Relaxed structures: amorphous SiO2/HfO2 with an oxide layer of 75% V and 25% Al

Each slab has the added oxide between SiO2 below and HfO2 above. Learned potentials melted, quenched and relaxed it. DFT then relaxed only its middle, for up to 12 steps.

A slab (Al2Hf24O114Si24V6), relaxed in r2SCAN:
170
Lattice="10.5 0 0 0 10.5 0 0 0 30" pbc="T T F"
O 3.506 0.895 5.321
O 6.03 0.002 5.448
O 8.492 1.073 5.549
O 0.724 1.404 5.471
O 3.828 8.836 5.76
Si 4.524 10.298 5.984
Si 2.151 1.126 6.204
Si 9.848 1.529 6.328
O 1.508 7.546 6.321
Si 7.138 0.727 6.394
O 4.62 3.964 6.433
O 7.426 4.479 6.377
O 1.972 4.996 6.53
O 9.909 5.659 6.611
O 9.697 3.078 6.735
Si 2.565 8.672 6.804
O 1.912 10.171 6.926
O 6.497 2.115 6.964
Si 6.124 3.7 7.036
Si 0.924 6.165 6.995
O 2.488 2.455 7.1
Si 3.104 3.962 7.1
Si 8.919 4.444 7.083
O 4.598 0.019 7.622
O 9.974 0.565 7.641
O 7.571 10.186 7.577
O 3.237 8.404 8.278
Si 8.942 10.105 8.46
O 6.092 4.233 8.579
O 3.309 4.565 8.565
O 0.801 6.593 8.564
O 8.658 4.427 8.701
O 9.435 8.549 8.694
Si 4.135 9.627 8.907
Si 10.447 7.579 9.475
Si 7.3 4.248 9.642
O 5.434 8.991 9.655
O 9.02 0.393 9.9
Si 3.299 3.907 10.049
O 3.29 10.472 10.028
O 0.963 8.492 10.319
O 4.465 2.786 10.365
O 7.098 2.813 10.434
O 1.783 3.305 10.36
O 9.603 6.681 10.493
O 7.048 5.502 10.643
Si 6.219 9.259 11.046
O 5.884 0.442 11.206
Si 5.767 2.118 11.158
O 3.066 5.074 11.22
O 7.811 9.223 11.228
Si 8.894 10.403 11.435
Si 2.758 0.176 11.544
Si 1.693 4.253 11.716
O 1.458 1.138 11.882
O 6.032 7.774 11.851
Si 0.877 8.715 11.925
O 0.242 4.904 12.026
Si 9.898 6.301 12.036
Si 6.888 6.366 12.029
O 10.161 9.758 12.176
O 2.361 9.254 12.255
O 8.291 1.009 12.478
O 3.693 1.063 12.573
O 5.764 2.752 12.658
O 8.411 6.421 12.676
O 0.453 7.358 12.685
O 2.142 3.432 13.037
Si 2.311 1.831 13.141
O 6.093 5.402 13.086
Si 6.372 3.908 13.607
O 8.009 3.563 13.664
V 8.429 1.898 13.99
O 9.977 1.83 14.431
O 2.036 1.417 14.637
O 5.853 3.664 15.122
O 7.38 1.466 15.343
O 0.308 8.078 15.923
O 0.153 5.462 16.014
Hf 0.867 1.565 16.211
O 8.07 8.907 16.168
V 6.227 2.453 16.366
O 7.935 5.214 16.523
O 5.016 9.626 16.547
O 4.866 1.599 16.596
O 9.778 2.968 16.737
V 9.696 8.998 16.747
O 10.1 0.124 16.776
V 9.517 4.617 16.91
O 2.841 6.976 16.893
O 2.435 10.486 16.857
O 5.054 5.22 17.006
Al 6.613 9.116 17.101
O 1.899 2.539 17.436
V 3.909 0.043 17.54
Hf 0.911 6.707 17.526
Al 6.653 5.778 17.58
V 3.626 5.742 17.78
O 6.292 7.501 17.753
O 6.867 2.877 17.887
O 2.062 4.972 18.087
O 10.028 8.253 18.305
O 9.963 5.328 18.462
O 6.705 10.026 18.612
O 3.731 1.319 18.89
O 3.899 9.402 18.988
Hf 2.444 3 19.243
O 4.128 4.116 19.172
O 7.11 5.273 19.216
O 4.035 6.7 19.193
O 0.529 0.01 19.464
O 1.263 6.928 19.601
Hf 5.517 8.192 19.594
O 0.439 3.171 19.887
Hf 7.143 3.135 20.016
O 7.461 8.229 20.17
O 8.605 1.693 20.283
Hf 0.33 8.639 20.289
O 6.061 1.583 20.47
Hf 0.271 5.218 20.48
Hf 7.381 10.473 20.489
Hf 3.644 0.22 20.633
Hf 4.207 5.344 20.737
Hf 0.125 1.319 20.781
O 2.236 1.679 20.91
Hf 7.669 6.341 20.881
O 9.611 6.946 20.892
O 8.875 4.422 21.106
O 2.238 4.613 21.064
O 5.602 6.83 21.089
O 5.47 9.643 21.134
O 5.8 4.192 21.234
O 2.156 9.356 21.179
O 9.293 9.779 21.208
O 0.405 0.309 22.811
O 3.9 0.307 22.815
O 7.404 0.308 22.817
O 0.406 5.558 22.807
O 3.891 5.559 22.808
O 7.396 5.557 22.803
O 0.406 3.031 23.01
O 3.903 3.031 23.008
O 7.407 3.032 23.005
O 0.399 8.283 23.003
O 3.899 8.282 23.009
O 7.4 8.282 23
Hf 2.154 4.149 23.296
Hf 5.653 4.148 23.289
Hf 9.157 4.146 23.292
Hf 2.149 9.399 23.296
Hf 5.651 9.399 23.299
Hf 9.151 9.399 23.295
Hf 0.405 1.56 24.399
Hf 3.904 1.562 24.399
Hf 7.406 1.565 24.399
Hf 0.399 6.813 24.392
Hf 3.897 6.81 24.393
Hf 7.398 6.812 24.388
O 2.152 0.268 24.771
O 5.653 0.269 24.772
O 9.158 0.269 24.769
O 2.156 2.711 24.826
O 5.657 2.711 24.819
O 9.155 2.712 24.826
O 2.15 5.519 24.769
O 5.646 5.519 24.758
O 9.15 5.521 24.759
O 2.146 7.962 24.822
O 5.651 7.959 24.821
O 9.147 7.961 24.82

A slab (Al2Hf24O114Si24V6), relaxed in r2SCAN:
170
Lattice="10.5 0 0 0 10.5 0 0 0 30" pbc="T T F"
O 3.889 1.062 5.542
O 4.682 3.587 5.457
O 5.248 6.187 5.535
O 7.399 4.626 5.569
O 4.439 8.883 5.631
O 2.062 2.992 5.894
O 0.279 1.008 5.974
Si 5.783 4.693 5.953
O 9.86 3.636 6.145
Si 3.622 2.554 6.18
O 8.658 9.953 6.23
O 9.553 6.292 6.303
Si 5.192 7.603 6.329
Si 4.602 10.347 6.339
O 6.201 0.14 6.506
Si 0.587 2.57 6.466
Si 8.778 4.847 6.47
O 6.732 8.081 6.606
O 0.325 8.695 6.741
Si 10.162 10.208 6.771
Si 7.301 9.563 7.009
Si 10.303 7.266 7.395
O 5.727 4.439 7.545
O 4.367 7.405 7.7
O 3.867 2.398 7.8
O 4.069 10.345 7.884
O 8.222 4.952 8.016
O 1.017 6.368 8.011
O 0.714 2.523 8.082
O 10.142 0.188 8.325
O 9.318 7.638 8.639
O 7.586 9.566 8.612
Si 6.739 4.906 8.703
Si 4.22 1.172 8.826
Si 10.347 1.604 9.093
O 3.375 5.485 9.064
O 5.825 1.451 9.214
O 8.709 2.046 9.249
Si 4.479 6.776 9.173
O 6.089 6.303 9.296
Si 2.108 6.517 9.29
Si 8.489 8.675 9.588
Si 7.168 2.194 9.835
O 6.795 3.781 9.835
O 3.229 7.72 9.784
O 3.399 0.703 10.143
O 0.555 1.631 10.551
O 1.186 6.443 10.613
O 7.489 7.935 10.613
O 9.211 9.739 10.595
O 1.061 4.049 11.34
O 4.917 6.064 11.342
O 7.206 1.733 11.382
V 6.647 6.695 11.556
Si 3.407 0.659 11.78
Si 1.201 2.518 11.767
Si 1.375 5.513 11.918
O 7.641 5.519 11.908
O 2.735 2.091 12.087
O 4.935 0.479 12.234
Si 8.884 9.664 12.188
Si 6.478 0.852 12.511
O 9.392 8.184 12.546
O 2.846 5.503 12.595
O 7.345 9.988 12.62
O 2.542 10.052 12.682
O 9.768 0.214 13.001
O 0.361 6.045 13.05
V 4.362 6.358 13.033
O 6.002 7.341 13.031
O 0.494 2.409 13.201
O 3.458 7.782 13.573
Si 10.147 7.341 13.662
O 6.444 1.757 13.864
Si 2.449 8.973 13.908
Si 10.256 1.295 14.081
O 4.969 5.326 14.243
O 0.895 8.39 14.261
O 9.029 2.14 14.747
O 9.091 7.038 14.784
V 7.398 2.62 15.064
O 7.183 4.249 15.128
O 0.626 0.559 15.205
O 2.823 9.44 15.452
O 10.192 4.907 15.953
V 5.682 5.654 15.978
O 2.064 3.399 16.117
O 4.79 6.936 16.235
O 5.666 9.742 16.18
Al 9.02 6.252 16.326
Hf 0.288 9.387 16.283
O 8.924 9.831 16.253
O 3.908 1.198 16.569
O 6.989 1.95 16.56
V 4.094 9.999 16.636
O 4.87 4.401 16.846
O 7.268 6.288 16.846
V 0.643 3.901 16.879
O 10.318 7.416 17.019
Hf 7.366 0.05 17.283
O 10.104 2.647 17.376
Hf 3.607 2.916 17.44
O 1.08 10.115 18.02
O 1.354 4.877 18.243
O 3.79 9.426 18.22
O 9.02 5.425 18.46
O 7.207 8.932 18.474
O 5.767 0.608 18.636
O 8.831 0.51 18.701
O 1.997 2.379 18.699
Hf 0.18 1.331 18.85
Hf 0.266 6.639 18.839
O 5.298 7.113 19.038
Hf 7.308 6.852 19.053
O 2.019 7.589 19.121
O 4.308 3.089 19.293
Al 3.655 6.892 19.635
O 9.402 7.806 19.596
O 7.368 2.866 19.808
Hf 2.293 9.543 19.937
Hf 5.508 9.231 19.985
Hf 5.686 1.927 20.093
Hf 1.826 3.963 20.122
Hf 8.804 4.132 20.094
Hf 8.635 9.528 20.148
O 10.485 2.847 20.207
O 3.269 5.403 20.424
O 3.802 0.342 20.532
O 0.281 5.383 20.547
O 7.393 5.522 20.548
O 0.317 10.458 20.485
O 6.993 0.24 20.686
O 7.106 8.165 20.688
O 3.765 8.313 20.654
O 1.931 4.203 22.214
O 5.43 4.202 22.213
O 8.925 4.204 22.216
O 1.941 9.453 22.21
O 5.442 9.452 22.214
O 8.936 9.455 22.21
O 1.933 1.482 22.404
O 5.435 1.481 22.41
O 8.934 1.485 22.407
O 1.935 6.731 22.408
O 5.437 6.732 22.41
O 8.936 6.732 22.409
Hf 0.183 0.369 22.689
Hf 3.684 0.368 22.694
Hf 7.185 0.368 22.697
Hf 0.183 5.618 22.696
Hf 3.684 5.619 22.694
Hf 7.184 5.617 22.698
Hf 1.931 2.954 23.797
Hf 5.431 2.956 23.799
Hf 8.931 2.954 23.8
Hf 1.937 8.206 23.796
Hf 5.439 8.205 23.8
Hf 8.938 8.205 23.797
O 0.183 1.807 24.221
O 3.679 1.81 24.219
O 7.182 1.808 24.224
O 0.176 4.25 24.17
O 7.174 4.25 24.174
O 3.68 4.253 24.171
O 0.188 7.059 24.224
O 3.686 7.062 24.219
O 7.188 7.058 24.225
O 0.187 9.501 24.163
O 3.689 9.504 24.171
O 7.19 9.501 24.173

A slab (Al2Hf24O114Si24V6), relaxed in r2SCAN:
170
Lattice="10.5 0 0 0 10.5 0 0 0 30" pbc="T T F"
O 6.951 3.549 5.427
O 6.337 0.711 5.497
O 4.456 2.57 5.798
O 8.089 6.135 5.753
O 9.718 8.455 5.809
Si 6.037 2.273 5.938
O 7.079 8.586 5.979
O 1.895 8.942 5.961
O 0.237 0.528 6.104
Si 8.378 7.651 6.345
O 2.039 2.406 6.434
Si 7.242 4.876 6.399
Si 0.393 9.435 6.403
Si 6.135 9.835 6.418
O 3.613 6.975 6.489
O 4.548 9.423 6.468
O 5.799 5.492 6.793
Si 3.227 8.515 6.816
O 9.952 2.892 6.925
Si 0.662 1.818 7.01
Si 3.451 2.865 7.053
O 3.433 4.455 7.335
Si 4.321 5.8 7.359
O 6.229 2.314 7.536
O 8.01 4.345 7.744
O 8.595 7.397 7.932
O 6.647 10.227 7.916
O 0.296 9.447 8.016
Si 8.977 3.139 8.208
O 2.76 8.645 8.39
Si 6.831 1.205 8.537
O 3.767 2.085 8.47
O 0.946 1.65 8.621
O 8.358 1.677 8.639
O 4.397 6.359 8.855
Si 1.286 8.733 9.078
Si 9.37 7.198 9.305
O 0.512 7.299 9.254
O 9.848 3.497 9.516
O 5.936 1.28 9.858
Si 0.548 2.493 9.941
Si 4.487 2.026 9.957
O 8.83 5.852 10.005
O 8.745 8.456 10.112
O 1.716 3.505 10.445
Si 4.731 6.377 10.425
O 1.173 9.485 10.553
O 4.847 3.441 10.725
O 6.24 5.809 10.741
O 0.023 1.327 10.931
O 3.6 1.141 10.997
O 3.413 5.648 11.048
O 4.753 7.891 11.002
Si 7.789 5.651 11.241
Si 2.331 4.542 11.54
Si 8.306 8.461 11.647
Si 0.306 10.386 11.623
O 8.012 4.203 11.925
O 6.907 9.161 11.956
O 8.215 6.928 12.212
O 9.47 9.478 12.197
Si 5.412 8.605 12.306
Si 4.77 3.512 12.408
O 1.192 5.276 12.416
Si 4.103 0.9 12.56
O 3.135 3.602 12.598
O 4.58 9.894 12.707
O 5.274 2.026 12.837
O 8.29 1.289 12.955
O 0.643 0.284 13.149
V 8.639 2.958 13.082
O 10.279 2.943 13.197
O 5.351 4.683 13.344
O 2.996 1.175 13.643
O 5.46 7.602 13.551
Si 1.413 5.36 14.05
O 2.789 6.164 14.308
Hf 9.155 10.473 14.254
Hf 1.438 2.008 14.426
O 8.057 3.328 14.628
O 0.092 6.206 14.551
Hf 4.696 6.175 14.619
O 8.937 8.472 14.633
O 1.474 3.957 14.799
O 7.816 5.907 15.101
V 9.15 6.885 15.21
O 7.515 0.202 15.45
O 10.446 0.914 15.456
O 2.226 9.374 15.915
O 2.322 1.739 16.235
Hf 7.165 4.024 16.265
O 5.512 5.246 16.284
O 4.38 7.429 16.362
O 6.127 2.342 16.517
O 4.991 10.163 16.644
V 6.405 0.623 16.685
Al 3.639 8.99 16.85
O 9.385 6.926 16.928
Hf 1.129 0.055 16.953
O 8.619 3.764 17.527
O 9.925 9.807 17.613
Al 2.875 2.345 17.805
V 5.113 6.472 17.785
O 7.224 0.36 18.148
O 2.61 3.997 18.208
O 2.768 9.096 18.434
O 1.576 1.327 18.549
O 5.807 7.824 18.541
O 6.37 5.23 18.671
O 3.805 6.144 18.673
V 9.466 7.206 18.655
O 4.231 1.751 18.775
O 0.536 7.574 19.051
Hf 8.961 10.374 19.247
O 8.318 8.327 19.253
Hf 9.128 3.751 19.398
O 9.146 5.799 19.479
O 9.436 1.779 19.723
O 0.535 3.767 19.966
Hf 2.517 4.75 19.952
Hf 1.866 8.678 20.12
O 0.23 10.072 20.244
Hf 0.913 1.611 20.383
V 6.265 4.979 20.401
Hf 6.448 8.623 20.37
O 4.997 9.906 20.409
O 4.678 4.474 20.456
Hf 4.304 1.192 20.586
O 7.473 3.663 20.665
O 2.391 6.772 20.8
O 2.562 0.096 20.877
O 2.666 2.864 20.875
O 6.828 6.63 20.858
O 7.691 10.11 20.881
O 1.018 1.487 22.51
O 6.267 1.487 22.516
O 1.018 4.988 22.511
O 6.267 4.987 22.517
O 1.019 8.486 22.512
O 6.268 8.486 22.516
O 3.546 1.482 22.712
O 8.793 1.482 22.712
O 3.546 4.982 22.71
O 8.794 4.983 22.711
O 3.547 8.482 22.708
O 8.796 8.481 22.712
Hf 2.433 3.232 22.995
Hf 7.682 3.232 23
Hf 2.433 6.732 22.994
Hf 7.682 6.732 23
Hf 2.434 10.232 22.995
Hf 7.683 10.231 23.001
Hf 5.018 1.481 24.101
Hf 10.271 1.482 24.096
Hf 5.017 4.981 24.1
Hf 10.27 4.982 24.097
Hf 5.018 8.481 24.099
Hf 10.271 8.48 24.098
O 1.065 3.233 24.467
O 3.873 3.233 24.522
O 6.314 3.234 24.474
O 9.125 3.232 24.522
O 1.066 6.735 24.469
O 3.872 6.732 24.522
O 6.314 6.735 24.474
O 9.125 6.731 24.525
O 1.065 10.236 24.468
O 3.873 10.232 24.523
O 6.314 10.234 24.473
O 9.125 10.232 24.524

A slab (Al2Hf24O114Si24V6), relaxed in r2SCAN:
170
Lattice="10.5 0 0 0 10.5 0 0 0 30" pbc="T T F"
O 7.549 8.555 5.4
O 10.416 8.448 5.537
O 9.002 6.321 5.581
O 5.518 10.246 5.744
O 6.22 2.295 5.932
Si 8.935 7.883 5.941
O 3.552 1.296 6.042
O 8.865 1.651 6.125
O 2.024 6.709 6.194
O 2.268 9.375 6.153
O 0.997 1.225 6.27
O 0.493 4.634 6.34
Si 5.123 1.172 6.422
O 8.237 4.099 6.391
Si 1.264 8.144 6.441
Si 6.49 9.203 6.479
Si 7.66 2.62 6.644
Si 9.44 5.14 6.61
Si 2.34 0.419 6.676
Si 10.136 1.412 7.095
Si 1.809 5.321 7.06
O 5.609 8.139 7.335
O 3.163 4.462 7.362
O 8.773 8.165 7.55
O 7.305 10.165 7.527
O 9.89 0.076 7.973
O 0.75 8.021 7.99
O 5.156 1.197 8.06
O 10.246 2.674 8.123
O 9.471 5.821 8.087
O 7.465 2.416 8.248
O 2.434 0.303 8.286
Si 8.641 9.618 8.252
O 1.423 5.681 8.613
O 5.323 3.706 8.76
Si 4.047 4.688 8.755
O 4.529 6.225 8.766
Si 0.167 6.698 8.786
Si 5.025 7.752 8.81
Si 6.013 2.256 8.957
O 3.753 8.69 9.227
Si 2.797 9.947 9.619
Si 10.367 2.659 9.797
O 6.276 7.797 9.81
O 8.392 9.439 9.831
O 1.31 1.883 10.046
O 3.112 4.209 9.971
O 0.013 7.133 10.313
O 6.384 2.108 10.524
O 1.553 9.298 10.466
O 3.591 0.468 10.601
O 9.045 2.174 10.612
O 0.515 3.99 10.586
Si 2.019 3.266 10.669
Si 7.193 8.761 10.698
Si 0.967 8.035 11.291
O 6.21 9.868 11.308
Si 7.678 2.337 11.524
O 2.895 2.725 11.934
O 7.855 7.883 11.86
Si 3.413 1.184 12.035
O 2.177 7.184 11.997
O 7.699 3.792 12.249
O 10.418 8.366 12.497
Si 6.183 0.129 12.745
O 7.446 1.184 12.667
O 2.188 0.478 12.849
O 9.259 5.905 12.823
Si 9.082 7.515 12.841
O 4.796 0.986 12.854
Si 8.089 4.892 13.399
O 4.522 6.9 13.616
V 2.904 7.289 13.636
O 6.886 5.852 13.899
O 6.214 9.466 13.872
O 2.96 8.909 14.004
O 8.536 7.964 14.306
V 2.387 0.115 14.555
Hf 6.341 7.625 14.621
O 8.674 4.147 14.709
O 1.955 6.563 14.91
O 2.983 1.831 14.986
O 0.912 10.4 15.016
O 0.485 3.009 15.515
Al 8.93 8.598 15.904
O 8.678 10.32 15.892
O 4.801 7.695 16.064
V 1.981 2.607 16.171
O 3.423 10.013 16.202
Al 1.052 6.801 16.417
Hf 9.385 3.835 16.458
O 7.328 8.009 16.545
O 6.249 0.816 16.579
O 10.368 8.011 16.594
O 0.311 5.264 17.046
V 3.885 8.674 17.026
V 7.757 0.649 17.059
O 1.61 1.312 17.192
O 8.546 2.194 17.247
O 2.494 3.864 17.215
O 7.506 4.655 17.239
O 2.394 7.733 17.476
O 4.936 9.096 18.419
O 7.754 10.025 18.54
Hf 6.997 8.087 18.605
O 10.441 3.074 18.741
O 5.596 3.6 18.733
V 6.77 4.862 18.691
O 8.285 6.561 18.699
O 5.7 6.389 18.793
Hf 1.333 4.631 18.851
O -0.001 10.077 18.906
Hf 1.188 1.303 19.106
O 0.647 6.607 19.145
Hf 1.343 8.521 19.203
O 2.558 10.336 19.366
O 2.426 2.753 19.749
O 3.087 5.173 19.706
O 7.906 4.474 20.014
Hf 4.291 3.204 20.265
Hf 9.447 6.615 20.298
O 2.959 8.102 20.343
Hf 4.263 9.886 20.303
Hf 9.017 10.141 20.315
O 8.058 1.388 20.428
Hf 9.186 2.972 20.409
Hf 4.327 6.558 20.371
O 8.117 8.327 20.386
O 4.939 1.29 20.678
O 0.029 4.763 20.771
O 5.483 8.321 20.817
O 0.099 8.357 20.842
O 0.093 1.338 20.853
O 5.322 4.847 20.955
O 4.147 3.069 22.478
O 9.399 3.072 22.468
O 4.149 6.566 22.477
O 9.4 6.565 22.468
O 4.152 10.066 22.476
O 9.403 10.064 22.468
O 1.427 3.06 22.67
O 6.674 3.065 22.673
O 1.427 6.56 22.672
O 6.676 6.563 22.673
O 1.43 10.061 22.667
O 6.677 10.063 22.669
Hf 0.317 1.31 22.952
Hf 5.564 1.313 22.962
Hf 0.314 4.811 22.955
Hf 5.562 4.814 22.963
Hf 0.317 8.31 22.953
Hf 5.565 8.314 22.961
Hf 2.898 3.059 24.062
Hf 8.152 3.064 24.055
Hf 2.899 6.56 24.062
Hf 8.153 6.562 24.056
Hf 2.899 10.06 24.059
Hf 8.153 10.062 24.053
O 4.195 1.313 24.433
O 9.447 1.316 24.422
O 4.193 4.814 24.436
O 9.446 4.816 24.429
O 4.195 8.312 24.433
O 9.447 8.312 24.424
O 1.753 1.308 24.483
O 7.008 1.313 24.483
O 1.752 4.808 24.485
O 7.005 4.813 24.486
O 1.753 8.312 24.483
O 7.007 8.315 24.484

A slab (Al2Hf24O114Si24V6), relaxed in r2SCAN:
170
Lattice="10.5 0 0 0 10.5 0 0 0 30" pbc="T T F"
O 5.884 4.93 5.416
O 6.747 2.186 5.503
O 7.482 9.965 5.569
O 4.007 6.961 5.701
O 6.456 7.503 5.714
O 4.28 2.982 5.865
O 2.08 8.963 5.909
O 2.395 1.121 5.984
O 1.597 6.34 6.038
Si 5.82 3.424 6.072
O 1.711 3.65 6.069
Si 5.43 6.338 6.144
Si 7.099 0.85 6.369
Si 2.645 7.499 6.39
O 8.898 7.745 6.427
Si 7.484 8.54 6.38
Si 2.865 2.581 6.505
O 9.919 5.189 6.488
Si 1.023 4.974 6.68
Si 1.762 10.338 6.739
O 0.201 0.15 7.069
O 5.765 0.5 7.269
Si 9.241 6.435 7.317
O 8.332 1.097 7.389
O 6.34 3.605 7.613
O 5.428 6.012 7.759
O 7.07 8.876 7.928
O 7.943 5.783 8.009
O 2.886 7.628 7.995
O 3.097 2.569 8.105
Si 9.657 0.679 8.199
O 2.472 10.2 8.183
O 1.308 4.886 8.282
Si 6.574 5.019 8.396
O 10.321 6.966 8.438
Si 6.027 9.979 8.519
Si 3.154 8.936 8.917
O 10.076 2.051 8.993
O 4.735 9.194 9.047
Si 0.674 5.926 9.389
O 9.311 10.127 9.396
O 6.571 0.39 9.684
Si 3.074 2.495 9.701
O 6.563 4.596 9.932
O 3.56 1.075 10.243
O 4.142 3.595 10.178
O 9.983 5.264 10.232
O 1.631 2.747 10.42
Si 0.116 2.211 10.514
O 1.781 6.417 10.505
O 2.823 9.109 10.537
Si 5.595 3.696 10.869
Si 9.234 10.174 11.024
Si 6.355 0.658 11.25
O 10.439 0.794 11.399
O 6.177 2.271 11.381
Si 3.422 10.423 11.387
O 9.742 3.119 11.489
O 9.641 8.729 11.571
Si 9.852 4.715 11.747
O 7.848 0.176 11.759
O 5.046 10.359 11.845
O 5.404 4.605 12.141
Si 1.813 6.28 12.169
O 8.527 5.222 12.435
O 0.805 5.02 12.482
O 2.41 0.332 12.57
O 3.35 6.121 12.802
O 1.089 7.543 12.875
Si 10.158 8.316 13.082
Si 4.828 5.54 13.278
Hf 0.808 0.964 13.728
Al 7.924 6.173 13.751
O 6.119 6.375 13.789
O 8.997 7.53 13.839
O 10.498 9.725 13.803
O 9.949 2.649 14.208
O 7.121 2.85 14.352
O 4.537 4.335 14.444
O 2.355 1.883 14.705
V 5.638 3.17 15.086
O 8.468 5.043 15.104
V 8.737 3.363 15.167
O 4.954 1.659 15.408
O 0.374 0.828 15.817
V 3.255 1.621 16.099
O 6.002 9.267 16.42
O 6.078 3.885 16.604
O 5.013 6.51 16.59
O 8.761 2.895 16.77
O 3.03 0.174 16.894
O 3.162 2.985 17.088
O 8.717 10.119 17.233
V 10.204 0.402 17.29
V 5.874 5.392 17.47
V 5.73 8.192 17.524
O 7.079 6.752 17.674
O 4.113 8.367 18.191
O 0.734 9.94 18.178
O 4.645 5.1 18.731
O 9.682 1.42 18.793
O 7.096 4.684 18.889
O 9.647 4.829 18.928
O 4.301 1.319 18.972
O 1.844 1.525 19.017
O 2.092 4.911 19.024
Hf 2.946 10.152 18.997
O 7.135 1.379 19.117
O 9.252 8.28 19.135
O 6.564 8.741 19.058
Hf 3.139 3.058 19.202
Hf 8.46 3.073 19.211
O 1.938 8.198 19.231
Hf 8.503 6.441 19.331
Hf 8.234 10.087 19.3
Hf 3.176 6.667 19.408
Hf 5.642 1.263 20.462
Hf 0.509 1.364 20.512
Hf 0.609 4.832 20.479
O 4.834 6.926 20.527
Hf 0.377 8.471 20.478
O 4.503 9.902 20.484
O 4.655 3.209 20.587
Hf 5.868 4.866 20.556
O 9.871 3.083 20.683
O 10.05 6.579 20.725
O 9.731 10.206 20.712
Al 5.683 8.585 20.755
O 7.205 3.226 20.937
O 7.315 6.427 20.923
O 1.811 10.168 20.873
O 1.916 3.121 20.951
O 2.062 6.438 21.039
O 6.997 10.06 21.015
O 0.752 1.368 22.609
O 6.003 1.365 22.611
O 0.748 4.855 22.619
O 5.999 4.855 22.613
O 0.75 8.354 22.608
O 6.001 8.355 22.606
O 3.277 1.358 22.799
O 8.527 1.361 22.807
O 3.273 4.854 22.813
O 8.524 4.858 22.816
O 3.273 8.352 22.797
O 8.524 8.36 22.804
Hf 2.157 3.105 23.099
Hf 7.408 3.109 23.101
Hf 2.156 6.602 23.098
Hf 7.409 6.608 23.095
Hf 2.161 10.106 23.086
Hf 7.411 10.11 23.094
Hf 4.743 1.355 24.19
Hf 9.996 1.359 24.193
Hf 4.744 4.853 24.195
Hf 9.992 4.857 24.202
Hf 4.741 8.352 24.185
Hf 9.993 8.358 24.191
O 0.784 3.105 24.572
O 3.593 3.101 24.625
O 6.032 3.107 24.57
O 8.845 3.108 24.629
O 0.783 6.61 24.57
O 3.594 6.608 24.621
O 6.032 6.607 24.562
O 8.843 6.613 24.623
O 0.784 10.11 24.553
O 3.594 10.103 24.611
O 6.032 10.106 24.558
O 8.845 10.109 24.622
